Relaxed structures: amorphous Si57N43 at 2.733 g/cm³

A learned potential made each cell by melting and quenching, and DFT then relaxed it at 0 K.

A cell of the glass, at a fixed density (N42Si56), relaxed in r2SCAN+rVV10:
98
Lattice="10.9503 0 0 0 10.9503 0 0 0 10.9503" pbc="T T T"
Si 7.736 0.873 0.049
N 10.545 3.69 0.054
Si 5.411 4.545 0.127
N 2.136 4.802 0.398
Si 8.366 9.482 0.358
Si 10.525 8.206 0.669
N 1 0.032 0.76
Si 4.887 1.744 0.845
Si 1.978 1.417 0.987
N 10.688 6.458 0.984
N 6.661 4.308 1.275
Si 3.484 5.454 1.36
Si 7.458 5.855 1.39
N 7.903 1.752 1.529
N 3.513 1.003 1.561
Si 3.801 7.674 1.586
Si 10.725 3.144 1.914
N 10.821 8.919 2.218
Si 10.921 10.647 2.161
N 1.249 2.286 2.293
Si 6.933 2.995 2.36
Si 5.953 7.33 2.355
N 5.417 2.202 2.474
Si 9.241 1.421 2.581
Si 10.256 5.989 2.616
Si 7.19 9.229 2.639
N 8.576 5.646 2.684
N 10.943 4.476 3.079
Si 4.213 1.122 3.172
Si 0.412 7.812 3.47
Si 2.719 7.716 3.603
N 0.596 0.044 3.77
Si 7.826 4.641 3.948
Si 3.573 5.524 3.886
Si 1.316 1.646 3.965
Si 5.394 10.209 3.967
N 2.989 1.478 4.428
Si 5.829 6.116 4.366
Si 10.794 4.265 4.834
Si 7.929 8.844 4.882
Si 8.361 0.911 4.991
N 9.008 10.236 4.985
N 0.04 8.4 5.072
Si 10.716 10.125 5.055
N 0.394 2.592 5.203
N 9.083 4.432 5.202
Si 3.759 9.008 5.279
Si 5.901 0.796 5.709
N 0.722 5.574 5.722
Si 3.459 0.854 6.044
Si 2.455 5.206 5.959
Si 5.266 7.499 6.283
Si 8.149 6.982 6.434
Si 0.176 7.222 6.356
N 2.923 10.151 6.36
N 0.326 10.944 6.453
N 9.003 1.616 6.575
Si 10.739 1.654 6.665
Si 6.485 2.772 6.797
Si 8.346 4.091 6.774
N 7.395 5.553 7.124
N 9.69 6.782 7.187
Si 6.993 8.788 7.209
Si 3.459 3.521 7.337
Si 1.451 9.933 7.317
N 2.914 1.852 7.429
N 5.192 3.741 7.357
N 4.84 6.453 7.618
N 1.009 8.225 7.553
Si 6.235 10.815 7.798
Si 7.909 1.409 8.047
Si 5.929 5.209 7.982
Si 3.241 6.063 8.095
N 9.379 4.118 8.235
N 0.213 2.203 8.283
Si 9.642 5.799 8.626
Si 1.717 1.5 8.738
N 3.054 4.425 8.777
N 1.466 10.756 8.822
Si 1.182 7.517 9.152
N 0.291 6.027 9.339
N 2.88 7.245 9.303
Si 9.946 2.917 9.412
N 8.619 1.733 9.641
Si 7.135 8.339 9.649
N 6.302 5.139 9.678
Si 5.046 10.435 9.877
Si 7.743 6.172 10.046
N 5.487 8.736 9.975
N 2.117 2.119 10.311
Si 2.94 3.644 10.299
Si 3.875 8.26 10.341
N 3.404 9.948 10.337
N 0.806 8.587 10.44
Si 1.664 10.087 10.388
N 4.516 3.103 10.802
N 5.922 0.655 10.889
Si 0.483 5.242 10.91

A cell of the glass, at a fixed density (N44Si58), relaxed in r2SCAN+rVV10:
102
Lattice="11.0907 0 0 0 11.0907 0 0 0 11.0907" pbc="T T T"
N 5.247 7.517 0.143
N 2.344 8.221 0.094
N 10.745 5.855 0.362
N 5.662 10.294 0.374
Si 10.204 0.24 0.708
N 8.583 10.626 0.732
Si 1.146 4.986 0.855
N 7.874 5.906 0.939
N 0.261 10.018 0.901
Si 7.002 0.337 1.023
Si 8.24 8.967 1.001
Si 5.35 8.781 1.339
Si 4.068 4.731 1.448
N 2.674 5.845 1.42
Si 7.301 4.343 1.481
Si 9.51 6.409 1.515
N 9.546 8.118 1.648
Si 2.509 7.547 1.689
Si 3.69 1.927 1.781
Si 10.052 3.066 1.753
N 10.194 1.338 2.071
N 0.494 3.868 2.074
N 6.894 8.755 2.105
N 5.704 4.695 2.219
Si 10.923 8.965 2.211
N 3.203 3.493 2.34
N 4.01 8.243 2.4
N 8.609 3.852 2.586
N 1.011 7.734 2.559
Si 3.128 0.078 2.915
N 9.954 6.024 3.21
Si 1.711 3.737 3.316
Si 6.871 0.498 3.496
Si 10.681 0.579 3.581
N 10.43 9.933 3.586
Si 0.385 6.616 3.814
Si 7.045 9.228 3.776
Si 5.69 4.986 3.958
Si 8.759 5.018 3.981
Si 4.292 7.75 4.052
Si 1.708 1.422 4.179
N 1.549 5.316 4.16
N 4.359 6.005 4.271
Si 4.756 0.988 4.41
N 7.191 5.819 4.379
N 5.794 8.324 4.605
N 8.286 8.37 4.656
N 2.817 7.734 4.992
Si 9.88 8.946 4.989
Si 7.815 1.999 5.088
Si 2.854 5.981 5.117
N 0.07 7.713 5.185
Si 10.219 1.993 5.316
Si 5.097 3.138 5.304
Si 7.052 7.33 5.354
Si 1.529 8.469 5.87
Si 1.694 10.918 5.987
Si 8.833 3.966 6.127
Si 4.693 0.153 6.676
N 2.722 5.422 6.74
Si 7.512 0.423 6.773
N 6.198 10.326 6.828
Si 9.359 10.18 6.945
Si 3.489 3.852 6.996
N 3.105 10.558 7.005
N 7.555 4.768 7.091
N 6.949 7.443 7.127
Si 10.855 0.774 7.177
Si 6.275 3.581 7.326
N 1.947 8.056 7.578
Si 6.813 9.095 7.945
Si 9.516 2.7 8.082
N 4.841 4.232 8.075
Si 7.593 6.115 8.133
Si 2.259 6.401 8.105
N 8.562 9.324 8.246
Si 2.662 9.498 8.306
Si 7.312 1.936 8.654
Si 2.51 2.373 8.682
Si 4.692 1.286 8.889
N 9.147 6.534 8.873
N 0.934 5.617 8.968
Si 0.907 0.744 9.226
N 3.59 6.397 9.247
N 4.017 9.128 9.272
Si 9.121 8.219 9.395
N 1.502 10.236 9.401
Si 4.843 5.219 9.452
N 6.478 5.884 9.484
Si 10.705 6.412 9.748
Si 5.366 10.167 9.691
Si 1.327 4.067 9.861
N 10.781 8.164 9.892
Si 3.795 7.753 10.257
N 10.812 1.143 10.441
Si 10.395 2.883 10.354
N 7.873 8.194 10.608
Si 0.944 9.145 10.63
Si 4.856 2.551 10.899
N 4.479 4.292 10.892
Si 6.868 6.821 10.871
Si 7.138 2.421 11.051

A cell of the glass, at a fixed density (N42Si56), relaxed in r2SCAN+rVV10:
98
Lattice="10.9503 0 0 0 10.9503 0 0 0 10.9503" pbc="T T T"
Si 2.007 8.448 0.035
N 6.019 0.13 0.147
N 8.169 8.998 0.147
Si 9.848 9.556 0.056
Si 4.321 0.643 0.218
Si 7.749 3.341 0.157
Si 0.257 6.596 0.343
Si 5.023 4.459 0.456
N 4.691 6.2 0.515
N 9.067 4.418 0.639
N 7.315 6.613 0.952
N 1.799 7.027 0.985
Si 1.315 2.719 1.078
Si 6.786 9.808 1.079
Si 2.788 10.246 1.314
N 7.124 2.425 1.5
Si 8.732 5.896 1.641
N 10.07 6.985 1.577
N 10.524 9.878 1.621
Si 5.774 6.94 1.696
N 5.626 8.679 1.789
Si 0.773 0.299 1.894
Si 8.352 1.316 2.103
N 7.643 10.666 2.289
Si 5.954 3.336 2.424
Si 2.329 7.26 2.623
Si 10.422 8.389 2.629
Si 4.105 8.955 2.796
Si 2.019 3.185 3.294
N 8.557 5.683 3.349
N 1.001 8.205 3.385
Si 4.307 2.232 3.76
N 9.115 8.48 3.804
Si 8.212 10.018 3.8
Si 7.303 4.55 3.862
Si 5.741 6.205 3.915
Si 0.793 1.325 4.026
Si 2.126 5.466 4.238
Si 9.446 0.941 4.469
Si 8.391 7.011 4.492
N 6.749 7.451 4.544
N 6.78 10.094 4.804
Si 5.795 0.608 4.876
Si 1.358 8.038 5.081
N 8.013 3.765 5.219
Si 4.2 5.286 5.268
Si 7.632 2.062 5.45
N 1.046 6.307 5.427
Si 3.728 8.548 5.419
Si 6.099 8.651 5.53
Si 4.58 3.104 5.962
Si 1.864 0.897 6.078
N 8.598 6.42 6.203
Si 3.989 10.774 6.197
Si 0.756 9.898 6.549
Si 8.664 4.692 6.571
Si 9.72 0.232 6.656
N 10.375 4.356 6.907
N 1.417 2.355 6.991
Si 0.748 5.599 7.023
N 3.495 7.738 7.106
N 6.71 8.388 7.158
Si 6.479 2.703 7.362
Si 3.764 6.04 7.369
Si 2.797 3.258 7.502
N 2.349 4.926 7.558
Si 8.139 7.403 7.589
N 9.814 1.629 7.707
Si 10.884 2.936 7.711
N 7.364 4.209 7.754
N 1.288 9.288 8.117
N 4.293 10.222 8.057
N 9.359 8.478 8.212
N 0.358 6.551 8.283
Si 2.954 8.845 8.256
Si 8.874 10.1 8.392
Si 6.001 9.291 8.469
Si 0.071 8.088 8.633
N 5.842 1.716 8.675
N 4.915 5.842 8.703
N 7.244 10.433 8.792
Si 4.251 1.034 8.937
Si 6.598 5.193 8.943
N 3.231 2.462 8.989
N 7.753 6.528 9.069
Si 9.722 1.575 9.445
N 10.692 3.058 9.514
N 3.123 8.011 9.745
Si 6.884 0.857 9.762
N 9.857 10.786 9.762
N 5.842 8.242 9.861
Si 4.564 7.051 9.962
N 8.195 1.951 10.131
N 6.45 4.245 10.392
Si 7.404 7.573 10.436
N 0.168 8.28 10.398
Si 3.35 2.847 10.746
Si 10.705 4.168 10.918

A cell of the glass, at a fixed density (N44Si58), relaxed in r2SCAN+rVV10:
102
Lattice="11.0907 0 0 0 11.0907 0 0 0 11.0907" pbc="T T T"
N 9.061 0.949 0.044
N 2.682 3.485 0.345
Si 9.052 7.015 0.39
Si 4.183 7.565 0.44
Si 5.57 1.912 0.512
Si 1.224 6.739 0.542
Si 4.381 3.795 0.646
N 10.727 7.488 0.892
Si 1.545 2.405 1.149
Si 9.22 0.195 1.622
N 8.63 3.483 1.573
N 8.187 6.289 1.752
N 2.146 6.02 1.912
N 10.607 10.221 1.947
N 0.514 3.522 1.984
Si 2.841 10.725 1.985
Si 5.057 0.461 2.305
N 1.829 1.121 2.325
Si 10.763 8.558 2.269
Si 7.621 4.706 2.377
Si 3.771 6.558 2.467
Si 10.004 3.101 2.59
Si 5.101 4.647 2.622
Si 7.112 10.45 2.616
N 10.035 1.389 2.652
Si 1.473 4.724 2.834
N 6.966 8.709 2.809
Si 0.326 0.391 2.906
Si 8.114 7.422 3.071
N 1.01 8.21 3.327
N 9.691 7.858 3.468
N 0.298 5.454 3.858
N 4.213 7.444 3.933
Si 3.45 3.628 3.974
Si 5.907 7.935 3.969
Si 1.943 9.455 4.015
Si 0.005 7.105 4.229
N 7.105 6.737 4.303
Si 3.978 1.349 4.381
N 0.884 10.82 4.434
Si 10.281 4.286 4.541
Si 7.376 0.625 4.568
Si 7.559 5.148 4.816
N 5.58 8.93 5.29
Si 1.762 0.926 5.377
N 9.191 5.253 5.521
Si 4.054 8.1 5.583
N 2.448 8.806 5.604
Si 9.252 11.017 5.617
Si 0.33 2.714 5.8
Si 5.776 1.746 5.909
N 0.11 7.177 5.938
Si 6.819 9.892 6.018
Si 3.559 3.902 6.306
Si 5.934 4.081 6.375
N 8.514 9.582 6.361
Si 1.142 8.302 6.746
Si 10.037 6.183 6.773
N 2.406 5.133 6.862
Si 9.676 1.725 7.016
N 1.979 0.557 7.12
N 4.447 7.276 7.11
Si 3.449 1.606 7.31
Si 1.039 4.166 7.419
N 11.087 9.477 7.382
N 6.028 9.943 7.576
N 9.059 7.241 7.672
Si 9.376 8.961 7.7
Si 5.993 0.54 7.941
N 10.773 5.137 7.942
Si 3.089 6.351 7.874
N 1.949 7.65 8.134
Si 0.787 10.815 8.144
Si 5.4 8.393 8.174
N 10.55 0.916 8.643
N 4.466 1.053 8.622
Si 6.514 4.552 8.615
Si 7.962 6.422 8.764
N 7.368 1.039 8.945
N 1.42 3.294 8.905
N 6.803 7.689 9.044
N 8.825 9.692 9.25
N 3.354 5.416 9.326
N 4.235 8.836 9.327
Si 8.873 0.304 9.513
Si 2.501 8.615 9.466
N 1.59 10.11 9.524
Si 0.231 2.229 9.635
Si 10.458 5.027 9.678
Si 6.96 2.552 9.819
Si 2.128 4.413 10.068
N 9.083 6.002 10.094
N 10.141 3.356 10.162
Si 4.873 5.511 10.218
Si 7.565 8.776 10.226
Si 4.258 0.613 10.312
N 0.816 5.476 10.521
Si 5.189 9.531 10.75
Si 2.078 0.027 10.853
N 0.978 1.401 10.932
N 2.46 7.796 10.993
Si 8.794 2.755 11.083

A cell of the glass, at a fixed density (N42Si56), relaxed in r2SCAN+rVV10:
98
Lattice="10.9503 0 0 0 10.9503 0 0 0 10.9503" pbc="T T T"
N 3.634 5.749 0.008
Si 2.049 6.579 0.08
Si 7.279 4.965 0.296
Si 0.172 9.48 0.492
Si 2.418 8.808 0.677
Si 3.174 1.732 0.867
N 8.215 8.567 1.02
Si 3.32 4.435 1.075
N 6.187 0.948 1.22
N 4.292 3.016 1.18
Si 10.89 5.86 1.201
Si 6.455 8.611 1.197
Si 5.967 2.666 1.317
Si 9.626 2.987 1.37
N 5.511 7.163 1.457
Si 9.322 9.482 2.027
N 2.589 0.971 2.327
Si 8.011 4.357 2.481
N 8.519 10.925 2.538
Si 6.805 0.132 2.634
N 3.447 5.305 2.576
N 6.208 9.467 2.643
N 6.533 3.406 2.751
Si 0.442 3.859 2.835
Si 2.971 10.285 2.821
Si 4.729 6.431 2.917
Si 9.509 1.284 3.069
N 0.095 0.529 3.193
Si 1.349 1.697 3.323
Si 10.647 7.081 3.423
N 10.149 8.774 3.419
Si 2.103 5.285 3.658
N 1.406 6.858 3.715
N 4.077 7.806 3.763
N 1.854 9.504 3.9
Si 5.253 9.066 4.037
N 4.223 10.488 4.042
N 6.41 0.915 4.11
Si 0.241 10.018 4.088
N 5.656 5.578 4.164
Si 5.748 3.742 4.276
Si 9.653 4.442 4.388
Si 2.467 7.991 4.446
N 9.026 1.992 4.502
N 4.316 2.673 4.565
N 9.777 6.257 4.665
Si 4.832 0.971 4.809
N 1.679 1.93 5.017
Si 7.565 1.589 5.211
N 2.63 4.825 5.251
N 6.25 8.374 5.318
Si 2.901 3.126 5.499
N 6.806 3.203 5.584
Si 6.051 6.574 5.579
N 0.055 10.466 5.745
N 2.504 7.551 6.138
Si 9.064 6.79 6.187
N 7.516 5.993 6.251
N 7.411 0.23 6.44
Si 1.022 0.884 6.352
N 8.89 8.534 6.406
Si 7.306 9.344 6.443
Si 3.146 5.954 6.509
N 4.704 0.682 6.573
Si 9.838 3.724 6.67
Si 7.623 4.268 6.702
N 4.886 5.995 6.767
Si 10.398 9.355 6.96
N 2.964 2.801 7.195
Si 3.171 1.067 7.372
Si 1.553 8.205 7.514
Si 6.082 0.279 7.595
Si 10.212 1.758 7.911
N 6.298 9.487 7.905
N 2.549 5.375 8.009
Si 10.104 5.613 8.064
N 6.911 4.273 8.256
Si 5.521 5.409 8.296
Si 3.039 3.819 8.601
Si 1.264 6.282 8.759
Si 9.735 10.466 8.865
N 4.685 4.019 9.028
N 6.07 1.211 9.12
Si 5.435 8.619 9.145
Si 3.076 9.011 9.19
Si 6.131 3.04 9.278
N 5.673 6.876 9.347
Si 2.805 0.277 9.469
Si 0.544 0.372 10.134
Si 10.617 2.519 10.206
Si 9.195 5.987 10.238
Si 9.218 8.389 10.499
Si 1.832 3.219 10.6
Si 5.607 0.259 10.67
N 5.905 9.46 10.662
N 3.913 0.595 10.779
N 6.806 3.29 10.871
Si 5.301 6.22 10.945

A cell of the glass, at a fixed density (N44Si58), relaxed in r2SCAN+rVV10:
102
Lattice="11.0907 0 0 0 11.0907 0 0 0 11.0907" pbc="T T T"
Si 1.999 2.938 0.049
N 10.164 0.093 0.396
Si 4.044 4.404 0.38
Si 7.461 6.207 0.548
Si 5.046 9.576 0.504
Si 7.159 9.118 0.749
N 7.041 2.232 0.818
N 3.574 2.623 0.936
Si 3.368 0.689 1.124
Si 8.196 3.463 1.107
N 4.956 0.082 1.285
Si 11.009 4.237 1.415
N 11.006 8.584 1.357
N 7.613 10.763 1.418
N 7.571 7.658 1.503
N 1.252 3.155 1.597
Si 6.358 0.975 1.722
N 7.562 4.928 1.723
N 9.719 3.083 1.807
Si 3.897 7.936 1.89
Si 10.579 10.27 1.855
Si 4.208 5.599 2.413
Si 2.687 2.846 2.553
N 0.044 5.52 2.596
Si 10.94 7.326 2.747
N 0.234 0.548 2.785
Si 8.541 10.489 2.933
Si 10.169 1.922 3.028
Si 6.43 4.952 3.1
N 3.01 1.128 3.152
N 5.939 1.574 3.229
Si 7.849 7.667 3.179
N 8.783 0.981 3.585
N 9.448 7.275 3.659
N 7.528 9.312 3.737
N 6.759 6.539 3.831
Si 1.533 0.345 3.896
Si 4.619 0.855 4.043
Si 2.761 4.575 4.077
Si 3.51 9.063 4.054
N 1.877 9.773 4.102
Si 0.376 4.679 4.176
N 10.754 3.025 4.282
N 4.784 10.236 4.391
Si 6.315 2.852 4.604
Si 0.96 8.319 4.748
Si 6.387 9.71 5.015
Si 8.111 1.311 5.166
N 4.886 1.935 5.336
Si 9.772 6.877 5.348
N 1.243 1.102 5.436
Si 6.677 6.669 5.515
N 10.887 5.494 5.621
Si 10.983 2.164 5.772
N 7.154 11.049 5.788
N 10.652 8.273 5.936
Si 2.842 7.807 5.97
N 6.243 8.287 6.042
N 8.32 6.352 6.062
N 9.546 1.259 6.195
Si 5.657 4.761 6.213
Si 3.456 4.243 6.287
Si 2.201 0.723 6.901
Si 4.148 2.081 6.894
N 0.3 3.161 7.177
Si 0.007 4.887 7.294
Si 2.114 9.523 7.443
Si 7.153 0.07 7.544
Si 9.554 0.081 7.544
Si 2.821 6.02 7.548
Si 10.835 9.105 7.521
Si 8.189 5.918 7.718
Si 6.211 8.288 7.818
Si 6.565 4.329 8.232
N 6.066 9.955 8.207
Si 0.772 1.917 8.338
N 9.705 5.251 8.271
N 1.257 5.606 8.285
N 7.717 7.536 8.36
Si 6.096 1.972 8.488
N 10.513 0.873 8.777
Si 4.48 6.962 9.024
N 10.41 8.364 9.18
Si 5.147 10.743 9.519
Si 8.795 7.955 9.63
Si 2.798 9.895 9.685
N 1.221 1.907 10.049
Si 9.503 4.939 9.97
Si 1.3 5.563 10.04
Si 7.605 2.075 10.236
Si 5.733 5.382 10.174
Si 0.223 0.434 10.262
N 1.149 10.091 10.322
N 8.532 3.597 10.471
N 2.554 4.455 10.531
N 8.226 9.33 10.508
N 8.802 6.428 10.567
N 1.48 7.175 10.596
Si 0.391 8.52 10.635
N 11.011 4.773 10.816
Si 3.093 7.876 10.769
Si 8.548 11.013 10.918
